Relaxed surfaces of W10Re2SiGe (Pmma)

Miller indices refer to the conventional cell with roughly a = 4.5 Å, b = 4.5 Å, c = 21.4 Å. A slab's termination, or an adsorbate's site, needn't be the most stable one. Unless it was free, the lattice is the bulk crystal's, which may come from another functional.

A (001) slab (2 Ge, 4 Re, 2 Si and 20 W atoms), relaxed in r2SCAN:
28
Lattice="4.4828 0 0 0 4.4823 0 0 0 34.6834" pbc="T T F"
Ge 3.362 2.241 7.013
Si 1.121 0 7.556
Re 3.362 0 8.68
Re 1.121 2.241 8.682
W 3.362 2.241 10.167
W 1.121 0 10.254
W 3.362 0 11.807
W 1.121 2.241 11.808
W 1.121 0 13.373
W 3.362 2.241 13.359
W 3.362 0 14.973
W 1.121 2.241 14.977
W 1.121 0 16.538
W 3.362 2.241 16.533
W 3.362 0 18.145
W 1.121 2.241 18.151
W 1.121 0 19.711
W 3.362 2.241 19.706
W 3.362 0 21.311
W 1.121 2.241 21.325
W 1.121 0 22.877
W 3.362 2.241 22.875
W 3.362 0 24.43
W 1.121 2.241 24.516
Re 1.121 0 26.003
Re 3.362 2.241 26.001
Si 3.362 0 27.127
Ge 1.121 2.241 27.67

A (001) slab with H2O added as an adsorbate (4 Ge, 2 H, 1 O, 8 Re, 4 Si and 40 W atoms), relaxed in r2SCAN with the first 28 atoms held:
59
Lattice="4.4828 4.4823 0 -4.4828 4.4823 0 0 0 34.6834" pbc="T T F"
Ge -1.121 2.241 5.763
Ge -1.121 6.723 5.763
Si -3.362 4.482 6.306
Si 1.121 4.482 6.306
Re 1.121 2.241 7.432
Re -1.121 4.482 7.43
Re 3.362 4.482 7.43
Re 1.121 6.723 7.432
W -1.121 2.241 8.917
W -1.121 6.723 8.917
W -3.362 4.482 9.004
W 1.121 4.482 9.004
W 1.121 2.241 10.558
W -1.121 4.482 10.557
W 3.362 4.482 10.557
W 1.121 6.723 10.558
W -1.121 2.241 12.109
W -3.362 4.482 12.123
W 1.121 4.482 12.123
W -1.121 6.723 12.109
W 1.121 2.241 13.727
W -1.121 4.482 13.723
W 3.362 4.482 13.723
W 1.121 6.723 13.727
W -1.121 2.241 15.283
W -3.362 4.482 15.288
W 1.121 4.482 15.288
W -1.121 6.723 15.283
W 1.121 2.241 16.907
W -1.121 4.483 16.897
W 3.362 4.482 16.897
W 1.121 6.723 16.907
W -1.12 2.241 18.458
W -3.362 4.482 18.464
W 1.121 4.482 18.464
W -1.12 6.724 18.458
W 1.121 2.241 20.081
W -1.12 4.482 20.062
W 3.362 4.483 20.061
W 1.121 6.723 20.081
W -1.12 2.241 21.625
W -3.363 4.483 21.631
W 1.122 4.483 21.631
W -1.12 6.724 21.629
W -1.12 4.484 23.16
W 3.363 4.479 23.159
W 1.12 2.241 23.268
W 1.123 6.724 23.268
Re -1.12 2.25 24.74
Re -3.338 4.485 24.768
Re 1.098 4.485 24.768
Re -1.12 6.709 24.767
Si -1.12 4.485 25.91
Si 3.363 4.493 25.86
Ge 1.159 2.207 26.411
Ge 1.084 6.689 26.411
O -1.117 4.218 27.839
H -1.901 3.637 27.969
H -0.334 3.635 27.966

A (001) slab with NH3 added as an adsorbate (4 Ge, 3 H, 1 N, 8 Re, 4 Si and 40 W atoms), relaxed in r2SCAN with the first 28 atoms held:
60
Lattice="4.4828 4.4823 0 -4.4828 4.4823 0 0 0 34.6834" pbc="T T F"
Ge -1.121 2.241 5.763
Ge -1.121 6.723 5.763
Si -3.362 4.482 6.306
Si 1.121 4.482 6.306
Re 1.121 2.241 7.432
Re -1.121 4.482 7.43
Re 3.362 4.482 7.43
Re 1.121 6.723 7.432
W -1.121 2.241 8.917
W -1.121 6.723 8.917
W -3.362 4.482 9.004
W 1.121 4.482 9.004
W 1.121 2.241 10.558
W -1.121 4.482 10.557
W 3.362 4.482 10.557
W 1.121 6.723 10.558
W -1.121 2.241 12.109
W -3.362 4.482 12.123
W 1.121 4.482 12.123
W -1.121 6.723 12.109
W 1.121 2.241 13.727
W -1.121 4.482 13.723
W 3.362 4.482 13.723
W 1.121 6.723 13.727
W -1.121 2.241 15.283
W -3.362 4.482 15.288
W 1.121 4.482 15.288
W -1.121 6.723 15.283
W 1.121 2.241 16.906
W -1.121 4.482 16.896
W 3.362 4.482 16.897
W 1.121 6.724 16.906
W -1.121 2.242 18.458
W -3.362 4.483 18.463
W 1.121 4.483 18.463
W -1.121 6.724 18.458
W 1.121 2.242 20.08
W -1.121 4.483 20.061
W 3.362 4.483 20.06
W 1.121 6.724 20.08
W -1.121 2.241 21.627
W -3.362 4.483 21.629
W 1.121 4.483 21.629
W -1.121 6.725 21.627
W -1.121 4.483 23.164
W 3.363 4.484 23.157
W 1.121 2.243 23.266
W 1.12 6.724 23.266
Re -1.121 2.262 24.756
Re -3.343 4.483 24.759
Re 1.102 4.483 24.759
Re -1.121 6.705 24.756
Si -1.119 4.484 25.931
Si 3.362 4.483 25.858
Ge 1.121 2.244 26.402
Ge 1.135 6.738 26.401
N -1.081 4.526 27.872
H -0.373 5.211 28.147
H -0.828 3.606 28.228
H -1.993 4.811 28.224
